Relaxed structures from a DFT study of interstitial Mo inside the layer in free-standing monolayer 2H-MoS2

They can include metastable forms and reference structures, such as a clean host or a free molecule. Learned potentials proposed many of the starting structures, and made any amorphous part.

A slab (Mo82S162), relaxed in r2SCAN+rVV10:
244
Lattice="28.5506 0 0 -14.2753 24.7256 0 0 0 19" pbc="T T F"
S 0 2.186 7.754
S -12.382 23.632 7.752
S 12.383 23.632 7.753
S 6.366 1.837 7.945
S 9.53 1.834 7.945
S 12.694 1.833 7.944
S 15.857 1.833 7.944
S 19.021 1.834 7.945
S 22.185 1.837 7.945
S 4.774 4.594 7.946
S 7.942 4.585 7.945
S 11.109 4.582 7.944
S 14.275 4.581 7.944
S 17.442 4.582 7.944
S 20.609 4.585 7.945
S 23.777 4.594 7.946
S 6.353 7.336 7.945
S 9.522 7.33 7.944
S 12.691 7.327 7.944
S 15.86 7.327 7.944
S 19.028 7.33 7.944
S 22.198 7.337 7.945
S -3.184 7.362 7.943
S 0 7.368 7.941
S 3.185 7.362 7.943
S -4.764 10.088 7.943
S -1.589 10.095 7.944
S 1.589 10.095 7.943
S 4.764 10.088 7.943
S 7.934 10.077 7.944
S 11.105 10.072 7.944
S 14.275 10.071 7.944
S 17.446 10.072 7.944
S 20.617 10.077 7.944
S -6.343 12.822 7.943
S -3.172 12.828 7.943
S 0 12.831 7.943
S 3.172 12.828 7.943
S 6.343 12.822 7.943
S 9.516 12.816 7.944
S 12.689 12.814 7.944
S 15.862 12.814 7.944
S 19.035 12.816 7.944
S -7.92 15.556 7.943
S -4.752 15.565 7.943
S -1.584 15.569 7.943
S 1.584 15.569 7.943
S 4.752 15.565 7.943
S 7.921 15.556 7.943
S 11.099 15.555 7.945
S 14.275 15.555 7.945
S 17.452 15.555 7.945
S -9.491 18.286 7.942
S -6.326 18.303 7.942
S -3.163 18.31 7.943
S 0 18.313 7.943
S 3.164 18.31 7.943
S 6.327 18.303 7.943
S 9.492 18.286 7.943
S 12.684 18.294 7.946
S 15.867 18.294 7.946
S -7.894 21.041 7.94
S 7.895 21.041 7.941
S -4.738 21.054 7.943
S -1.58 21.058 7.943
S 1.58 21.058 7.943
S 4.739 21.054 7.943
S -9.435 23.796 7.95
S -6.307 23.802 7.942
S -3.157 23.807 7.943
S 0 23.808 7.943
S 3.157 23.807 7.943
S 6.307 23.802 7.942
S 3.188 1.84 7.973
S 25.363 1.84 7.972
S -1.615 4.656 7.951
S 1.616 4.656 7.951
S -11.051 20.999 7.95
S 11.051 20.999 7.951
S 14.275 21.045 7.973
S 9.436 23.796 7.951
Mo 0.001 0 8.409
Mo 9.541 -0.001 9.501
Mo 12.696 0 9.501
Mo 15.855 0 9.501
Mo 19.01 -0.001 9.501
Mo 14.275 2.75 9.501
Mo -1.601 2.827 9.501
Mo 1.601 2.827 9.501
Mo 4.779 2.759 9.501
Mo 7.947 2.754 9.501
Mo 11.112 2.75 9.501
Mo 17.439 2.75 9.501
Mo 20.604 2.754 9.501
Mo 23.772 2.759 9.501
Mo -3.195 5.541 9.501
Mo 3.196 5.541 9.502
Mo 6.358 5.505 9.501
Mo 9.525 5.499 9.501
Mo 12.692 5.497 9.501
Mo 15.859 5.497 9.501
Mo 19.025 5.5 9.501
Mo 22.193 5.505 9.501
Mo 0 5.552 9.501
Mo 7.938 8.248 9.501
Mo 11.107 8.243 9.501
Mo 14.275 8.242 9.501
Mo 17.444 8.243 9.501
Mo 20.613 8.248 9.501
Mo -4.769 8.263 9.501
Mo -1.59 8.271 9.501
Mo 1.591 8.272 9.501
Mo 4.77 8.263 9.501
Mo -6.348 10.995 9.501
Mo -3.176 11.002 9.501
Mo 0 11.005 9.501
Mo 3.176 11.002 9.501
Mo 6.348 10.995 9.501
Mo 9.519 10.988 9.501
Mo 12.69 10.986 9.501
Mo 15.861 10.986 9.501
Mo 19.032 10.988 9.501
Mo -7.927 13.73 9.501
Mo -4.756 13.738 9.501
Mo -1.585 13.742 9.501
Mo 1.586 13.742 9.501
Mo 4.757 13.738 9.501
Mo 7.928 13.73 9.501
Mo 11.102 13.728 9.501
Mo 14.275 13.727 9.501
Mo 17.449 13.728 9.501
Mo -9.504 16.464 9.501
Mo -6.335 16.474 9.501
Mo -3.167 16.481 9.501
Mo 0 16.484 9.501
Mo 3.167 16.481 9.501
Mo 6.335 16.474 9.501
Mo 9.504 16.464 9.501
Mo 12.687 16.467 9.501
Mo 15.864 16.466 9.501
Mo -11.074 19.187 9.501
Mo -7.907 19.212 9.501
Mo -4.744 19.223 9.501
Mo -1.581 19.228 9.501
Mo 1.582 19.228 9.501
Mo 4.745 19.223 9.501
Mo 7.907 19.212 9.501
Mo 11.075 19.188 9.501
Mo 14.276 19.208 9.501
Mo -12.627 21.925 9.501
Mo -9.466 21.949 9.5
Mo 9.467 21.949 9.501
Mo 12.628 21.925 9.501
Mo -6.316 21.967 9.5
Mo -3.159 21.975 9.501
Mo 0 21.976 9.501
Mo 3.159 21.975 9.501
Mo 6.317 21.967 9.501
Mo -11.026 24.698 9.5
Mo -7.879 24.722 9.5
Mo 7.879 24.722 9.5
Mo 11.027 24.699 9.5
Mo 0.001 -0.001 10.59
S 3.188 1.839 11.028
S 25.363 1.84 11.028
S 14.276 21.045 11.029
S 6.366 1.837 11.056
S 9.53 1.834 11.057
S 12.694 1.833 11.057
S 15.857 1.833 11.057
S 19.021 1.834 11.057
S 22.185 1.837 11.056
S 4.774 4.593 11.056
S 7.942 4.585 11.057
S 11.109 4.582 11.057
S 14.275 4.581 11.057
S 17.442 4.582 11.057
S 20.609 4.585 11.057
S 23.777 4.594 11.056
S -1.615 4.656 11.051
S 1.615 4.655 11.052
S 6.353 7.336 11.057
S 9.522 7.33 11.057
S 12.691 7.327 11.057
S 15.86 7.327 11.057
S 19.028 7.33 11.057
S 22.198 7.337 11.056
S -3.184 7.363 11.059
S 0 7.368 11.061
S 3.184 7.362 11.06
S -4.764 10.088 11.059
S -1.589 10.095 11.058
S 1.588 10.095 11.059
S 4.764 10.088 11.059
S 7.934 10.077 11.057
S 11.105 10.072 11.057
S 14.275 10.071 11.057
S 17.446 10.072 11.057
S 20.617 10.077 11.057
S -6.343 12.822 11.058
S -3.172 12.828 11.058
S 0 12.831 11.059
S 3.172 12.828 11.058
S 6.343 12.822 11.058
S 9.516 12.816 11.057
S 12.689 12.814 11.057
S 15.862 12.814 11.057
S 19.035 12.816 11.057
S -7.92 15.556 11.059
S -4.752 15.565 11.058
S -1.584 15.569 11.058
S 1.584 15.569 11.058
S 4.752 15.565 11.058
S 7.921 15.556 11.059
S 11.099 15.555 11.057
S 14.276 15.555 11.057
S 17.452 15.555 11.057
S -9.491 18.287 11.059
S -6.326 18.303 11.059
S -3.163 18.31 11.059
S 0 18.313 11.058
S 3.164 18.31 11.059
S 6.327 18.303 11.059
S 9.491 18.287 11.059
S 12.684 18.294 11.057
S 15.867 18.294 11.056
S -11.05 20.999 11.05
S -7.894 21.041 11.06
S 7.895 21.042 11.061
S 11.051 20.999 11.052
S -4.738 21.054 11.058
S -1.58 21.058 11.058
S 1.58 21.058 11.058
S 4.739 21.054 11.059
S -9.435 23.796 11.05
S -6.307 23.802 11.059
S -3.157 23.807 11.059
S 0 23.808 11.058
S 3.157 23.807 11.059
S 6.307 23.802 11.059
S 9.436 23.797 11.05
S 0 2.185 11.248
S -12.381 23.632 11.247
S 12.382 23.634 11.248

A slab (Mo37S72, charge -1, net moment 1 μB), relaxed in rev-vdW-DF2:
109
Lattice="19.0201 0 0 -9.5101 16.4719 0 0 0 19" pbc="T T F"
S -7.587 15.39 7.729
S 7.564 15.37 7.709
S 0.006 2.122 7.777
S 6.356 1.836 7.931
S 9.511 1.834 7.933
S 12.667 1.835 7.931
S -1.605 4.63 7.931
S 1.608 4.631 7.932
S 4.765 4.585 7.933
S 7.93 4.583 7.933
S 11.093 4.583 7.933
S 14.259 4.581 7.934
S -3.171 7.335 7.928
S 0 7.339 7.927
S 3.171 7.336 7.928
S 6.343 7.326 7.933
S 9.511 7.326 7.933
S 12.679 7.325 7.933
S -4.737 10.054 7.928
S -1.579 10.064 7.928
S 1.576 10.063 7.928
S 4.734 10.052 7.928
S 7.924 10.068 7.934
S 11.095 10.069 7.935
S -6.284 12.759 7.931
S -3.142 12.795 7.925
S -0.002 12.801 7.928
S 3.137 12.793 7.924
S 6.279 12.753 7.933
S -4.674 15.548 7.937
S -1.563 15.548 7.926
S 1.561 15.547 7.926
S 4.669 15.544 7.938
S 3.188 1.836 7.956
S 15.84 1.83 7.958
S 9.508 12.833 7.964
Mo 9.49 16.394 8.381
Mo 6.388 -0.001 9.5
Mo 14.25 2.749 9.5
Mo -1.602 2.82 9.5
Mo 1.612 2.818 9.5
Mo 4.775 2.753 9.5
Mo 7.933 2.753 9.5
Mo 11.09 2.752 9.5
Mo -3.18 5.52 9.5
Mo 0 5.526 9.5
Mo 3.183 5.522 9.5
Mo 6.347 5.498 9.5
Mo 9.511 5.497 9.5
Mo 12.676 5.497 9.5
Mo -4.751 8.236 9.501
Mo -1.584 8.245 9.501
Mo 1.583 8.244 9.501
Mo 4.75 8.236 9.501
Mo 7.926 8.239 9.501
Mo 11.095 8.24 9.501
Mo -6.313 10.955 9.501
Mo -3.154 10.973 9.501
Mo -0.001 10.977 9.501
Mo 3.151 10.971 9.501
Mo 6.311 10.951 9.501
Mo 9.509 10.987 9.501
Mo -7.837 13.693 9.501
Mo -4.706 13.702 9.5
Mo -1.571 13.717 9.5
Mo 1.568 13.716 9.5
Mo 4.701 13.698 9.5
Mo 7.833 13.693 9.501
Mo 6.26 16.439 9.5
Mo -6.257 16.451 9.5
Mo -0.001 16.47 9.5
Mo 3.119 16.47 9.5
Mo 9.49 16.392 10.616
S 3.188 1.836 11.044
S 15.84 1.83 11.042
S 9.509 12.833 11.037
S 6.356 1.836 11.069
S 9.511 1.834 11.068
S 12.667 1.835 11.069
S -1.605 4.63 11.07
S 1.608 4.63 11.068
S 4.765 4.584 11.067
S 7.93 4.583 11.068
S 11.093 4.582 11.068
S 14.259 4.581 11.067
S -3.171 7.335 11.073
S 0 7.339 11.074
S 3.171 7.336 11.074
S 6.342 7.325 11.068
S 9.511 7.326 11.068
S 12.679 7.325 11.068
S -4.737 10.054 11.073
S -1.579 10.064 11.074
S 1.576 10.063 11.074
S 4.734 10.052 11.073
S 7.924 10.068 11.067
S 11.095 10.069 11.067
S -6.284 12.76 11.069
S -3.142 12.796 11.076
S -0.002 12.801 11.073
S 3.137 12.793 11.077
S 6.279 12.754 11.068
S -4.674 15.548 11.063
S -1.563 15.548 11.074
S 1.561 15.547 11.074
S 4.669 15.545 11.062
S 0.006 2.121 11.223
S -7.586 15.39 11.271
S 7.564 15.371 11.291

A slab (Mo82S162, charge -1, net moment 1 μB), relaxed in r2SCAN+rVV10:
244
Lattice="28.5506 0 0 -14.2753 24.7256 0 0 0 19" pbc="T T F"
S -12.345 23.642 7.747
S 12.33 23.629 7.734
S 0.004 2.116 7.799
S 6.374 1.837 7.945
S 9.535 1.834 7.945
S 12.695 1.833 7.944
S 15.856 1.833 7.944
S 19.017 1.833 7.945
S 22.178 1.835 7.944
S -1.609 4.641 7.946
S 1.612 4.642 7.946
S 4.774 4.593 7.947
S 7.944 4.587 7.945
S 11.11 4.584 7.945
S 14.276 4.583 7.945
S 17.442 4.583 7.945
S 20.609 4.586 7.945
S 23.779 4.59 7.947
S 6.352 7.336 7.945
S 9.522 7.333 7.945
S 12.692 7.332 7.945
S 15.86 7.331 7.945
S 19.03 7.332 7.945
S 22.2 7.335 7.945
S -3.18 7.356 7.942
S 0.001 7.358 7.942
S 3.182 7.357 7.942
S -4.761 10.085 7.943
S -1.587 10.09 7.943
S 1.587 10.09 7.943
S 4.762 10.086 7.943
S 7.933 10.079 7.944
S 11.105 10.078 7.945
S 14.276 10.078 7.945
S 17.447 10.078 7.945
S 20.618 10.078 7.944
S -6.341 12.821 7.943
S -3.171 12.824 7.943
S 0 12.826 7.943
S 3.17 12.824 7.943
S 6.341 12.821 7.943
S 9.515 12.821 7.945
S 12.689 12.823 7.945
S 15.862 12.823 7.945
S 19.035 12.821 7.945
S -7.918 15.558 7.943
S -4.749 15.562 7.943
S -1.583 15.565 7.943
S 1.582 15.565 7.943
S 4.748 15.561 7.943
S 7.916 15.556 7.943
S 11.098 15.565 7.946
S 14.275 15.569 7.946
S 17.452 15.566 7.946
S -9.485 18.291 7.942
S -6.321 18.301 7.942
S -3.16 18.306 7.942
S -0.001 18.308 7.942
S 3.159 18.305 7.942
S 6.319 18.299 7.942
S 9.483 18.289 7.942
S 12.683 18.312 7.948
S 15.866 18.313 7.948
S -11.035 21.004 7.946
S -7.883 21.04 7.94
S -4.731 21.05 7.942
S 4.729 21.049 7.942
S 7.88 21.038 7.939
S 11.032 21 7.947
S -1.578 21.054 7.942
S 1.576 21.054 7.942
S -9.418 23.798 7.95
S -6.296 23.799 7.941
S -3.152 23.805 7.942
S 0 23.806 7.943
S 3.151 23.804 7.942
S 6.294 23.798 7.941
S 3.198 1.84 7.968
S 25.357 1.836 7.97
S 14.274 21.08 7.977
S 9.414 23.795 7.95
Mo 14.262 24.642 8.389
Mo 12.699 -0.001 9.5
Mo 15.852 -0.001 9.5
Mo -1.613 2.826 9.5
Mo 1.62 2.825 9.5
Mo 4.787 2.757 9.5
Mo 7.953 2.754 9.5
Mo 11.115 2.751 9.5
Mo 14.276 2.751 9.5
Mo 17.437 2.751 9.5
Mo 20.6 2.753 9.5
Mo 23.767 2.753 9.5
Mo -3.188 5.535 9.5
Mo 0.001 5.54 9.5
Mo 3.191 5.536 9.5
Mo 6.359 5.506 9.5
Mo 9.527 5.502 9.5
Mo 12.693 5.5 9.5
Mo 15.859 5.5 9.5
Mo 19.026 5.501 9.5
Mo 22.194 5.504 9.5
Mo 7.937 8.25 9.5
Mo 11.107 8.248 9.5
Mo 14.276 8.247 9.5
Mo 17.445 8.247 9.5
Mo 20.615 8.249 9.5
Mo -4.766 8.259 9.5
Mo -1.589 8.267 9.501
Mo 1.59 8.267 9.501
Mo 4.767 8.26 9.5
Mo -6.346 10.994 9.5
Mo -3.174 10.999 9.5
Mo 0 11.001 9.5
Mo 3.174 10.999 9.5
Mo 6.346 10.995 9.5
Mo 9.518 10.992 9.5
Mo 12.69 10.993 9.5
Mo 15.861 10.993 9.5
Mo 19.033 10.992 9.5
Mo -7.925 13.732 9.5
Mo -4.754 13.735 9.5
Mo -1.585 13.738 9.5
Mo 1.584 13.738 9.5
Mo 4.753 13.735 9.5
Mo 7.924 13.731 9.5
Mo 11.101 13.735 9.5
Mo 14.275 13.737 9.5
Mo 17.45 13.736 9.5
Mo -9.5 16.468 9.5
Mo -6.33 16.473 9.5
Mo -3.165 16.478 9.5
Mo -0.001 16.479 9.5
Mo 3.163 16.477 9.5
Mo 6.329 16.472 9.5
Mo 9.499 16.467 9.501
Mo 12.686 16.48 9.501
Mo 15.864 16.481 9.501
Mo -11.065 19.197 9.501
Mo -7.898 19.212 9.501
Mo -4.739 19.22 9.5
Mo -1.58 19.224 9.5
Mo 1.578 19.223 9.5
Mo 4.737 19.219 9.5
Mo 7.896 19.21 9.501
Mo 11.063 19.193 9.501
Mo 14.274 19.232 9.501
Mo -12.594 21.936 9.501
Mo -9.452 21.948 9.5
Mo 9.448 21.945 9.5
Mo 12.591 21.936 9.501
Mo -6.305 21.965 9.5
Mo -3.154 21.972 9.5
Mo -0.001 21.973 9.5
Mo 3.152 21.971 9.5
Mo 6.304 21.963 9.5
Mo -11.002 24.706 9.5
Mo -7.862 24.721 9.5
Mo -4.727 24.723 9.5
Mo 4.726 24.722 9.5
Mo 7.861 24.72 9.5
Mo 11.003 24.697 9.5
Mo 14.262 24.64 10.609
S 3.198 1.84 11.032
S 25.357 1.836 11.03
S 14.274 21.08 11.024
S 9.414 23.795 11.05
S 6.374 1.837 11.056
S 9.535 1.834 11.056
S 12.695 1.833 11.057
S 15.856 1.833 11.057
S 19.017 1.833 11.056
S 22.179 1.835 11.056
S -1.609 4.641 11.055
S 1.612 4.641 11.055
S 4.774 4.592 11.054
S 7.944 4.587 11.056
S 11.11 4.584 11.056
S 14.276 4.583 11.056
S 17.442 4.583 11.056
S 20.609 4.586 11.056
S 23.779 4.59 11.053
S 6.352 7.336 11.056
S 9.522 7.333 11.056
S 12.692 7.332 11.056
S 15.86 7.331 11.056
S 19.03 7.332 11.056
S 22.2 7.335 11.056
S -3.18 7.355 11.059
S 0.001 7.358 11.059
S 3.182 7.357 11.059
S -4.761 10.085 11.058
S -1.587 10.09 11.058
S 1.587 10.09 11.058
S 4.762 10.086 11.058
S 7.933 10.079 11.057
S 11.105 10.078 11.056
S 14.276 10.078 11.056
S 17.447 10.078 11.056
S 20.618 10.078 11.056
S -6.341 12.821 11.058
S -3.171 12.824 11.058
S 0 12.826 11.058
S 3.17 12.824 11.058
S 6.341 12.821 11.058
S 9.515 12.821 11.056
S 12.689 12.823 11.056
S 15.862 12.823 11.056
S 19.035 12.821 11.056
S -7.918 15.558 11.058
S -4.749 15.562 11.058
S -1.583 15.565 11.058
S 1.582 15.565 11.058
S 4.748 15.561 11.058
S 7.916 15.556 11.058
S 11.098 15.565 11.055
S 14.275 15.568 11.055
S 17.452 15.566 11.055
S -9.485 18.291 11.059
S -6.321 18.301 11.059
S -3.16 18.306 11.059
S -0.001 18.308 11.059
S 3.159 18.305 11.059
S 6.319 18.299 11.059
S 9.483 18.289 11.059
S 12.683 18.312 11.053
S 15.866 18.313 11.053
S -11.035 21.004 11.055
S -7.883 21.041 11.061
S -4.731 21.05 11.059
S 4.729 21.049 11.059
S 7.88 21.038 11.061
S 11.032 21 11.054
S -1.578 21.054 11.059
S 1.576 21.054 11.059
S -9.418 23.798 11.05
S -6.296 23.799 11.06
S -3.152 23.805 11.059
S 0 23.806 11.058
S 3.151 23.804 11.059
S 6.294 23.798 11.06
S 0.004 2.114 11.201
S -12.345 23.643 11.253
S 12.329 23.63 11.266

A slab (Mo37S72, charge -2, net moment 2 μB), relaxed in rev-vdW-DF2:
109
Lattice="19.0201 0 0 -9.5101 16.4719 0 0 0 19" pbc="T T F"
S -0.02 2.219 7.729
S -7.598 15.345 7.729
S 7.664 15.406 7.78
S 6.337 1.828 7.934
S 9.505 1.828 7.931
S 12.67 1.833 7.935
S 4.752 4.574 7.934
S 7.919 4.572 7.936
S 11.088 4.574 7.936
S 14.253 4.584 7.932
S -1.618 4.652 7.937
S 1.603 4.653 7.932
S -3.176 7.344 7.927
S 3.172 7.343 7.929
S 6.336 7.317 7.931
S 9.505 7.316 7.936
S 12.676 7.319 7.931
S -0.002 7.353 7.922
S -4.737 10.049 7.927
S -1.579 10.069 7.932
S 1.583 10.071 7.932
S 4.741 10.056 7.928
S 7.923 10.056 7.934
S 11.096 10.051 7.932
S -6.289 12.744 7.937
S -3.143 12.794 7.922
S 0.004 12.807 7.932
S 3.153 12.802 7.924
S 6.299 12.764 7.932
S -4.679 15.534 7.932
S -1.564 15.547 7.929
S 1.57 15.55 7.928
S 4.693 15.546 7.932
S 3.155 1.822 7.956
S 15.837 1.84 7.952
S 9.513 12.795 7.951
Mo 0.06 0.034 8.381
Mo 9.511 0 9.5
Mo 4.746 2.74 9.5
Mo 7.924 2.739 9.5
Mo 11.082 2.741 9.5
Mo -1.617 2.83 9.501
Mo 1.586 2.84 9.5
Mo 14.255 2.754 9.5
Mo -3.193 5.532 9.501
Mo 3.179 5.527 9.5
Mo 6.334 5.493 9.5
Mo 9.504 5.487 9.5
Mo 12.673 5.497 9.5
Mo -0.003 5.551 9.5
Mo -1.581 8.247 9.5
Mo 1.578 8.247 9.5
Mo 4.756 8.237 9.5
Mo 7.915 8.227 9.5
Mo 11.097 8.226 9.5
Mo 14.262 8.234 9.5
Mo -6.316 10.94 9.5
Mo -3.159 10.979 9.5
Mo 0.002 10.982 9.5
Mo 3.163 10.984 9.5
Mo 6.318 10.955 9.5
Mo 9.513 10.968 9.5
Mo -7.867 13.657 9.5
Mo -4.704 13.694 9.5
Mo -1.578 13.715 9.5
Mo 1.584 13.719 9.5
Mo 4.718 13.705 9.5
Mo 7.874 13.659 9.5
Mo -6.258 16.425 9.5
Mo -3.134 16.461 9.5
Mo 3.136 16.465 9.5
Mo 6.256 16.462 9.5
Mo 0.06 0.034 10.619
S 3.155 1.822 11.043
S 15.837 1.84 11.049
S 9.513 12.795 11.049
S 6.337 1.828 11.066
S 9.504 1.828 11.069
S 12.67 1.833 11.066
S 4.752 4.574 11.066
S 7.919 4.572 11.064
S 11.088 4.574 11.065
S 14.253 4.584 11.069
S -1.618 4.653 11.064
S 1.603 4.652 11.068
S -3.175 7.344 11.074
S 3.172 7.343 11.072
S 6.336 7.317 11.069
S 9.505 7.316 11.065
S 12.676 7.318 11.069
S -0.002 7.353 11.079
S -4.737 10.049 11.074
S -1.579 10.069 11.069
S 1.583 10.071 11.069
S 4.741 10.056 11.072
S 7.923 10.056 11.066
S 11.096 10.051 11.069
S -6.289 12.745 11.064
S -3.143 12.794 11.079
S 0.004 12.807 11.069
S 3.153 12.802 11.076
S 6.3 12.764 11.069
S -4.679 15.534 11.068
S -1.564 15.547 11.072
S 1.569 15.55 11.072
S 4.693 15.546 11.069
S 7.664 15.406 11.22
S -0.02 2.219 11.271
S -7.598 15.345 11.271
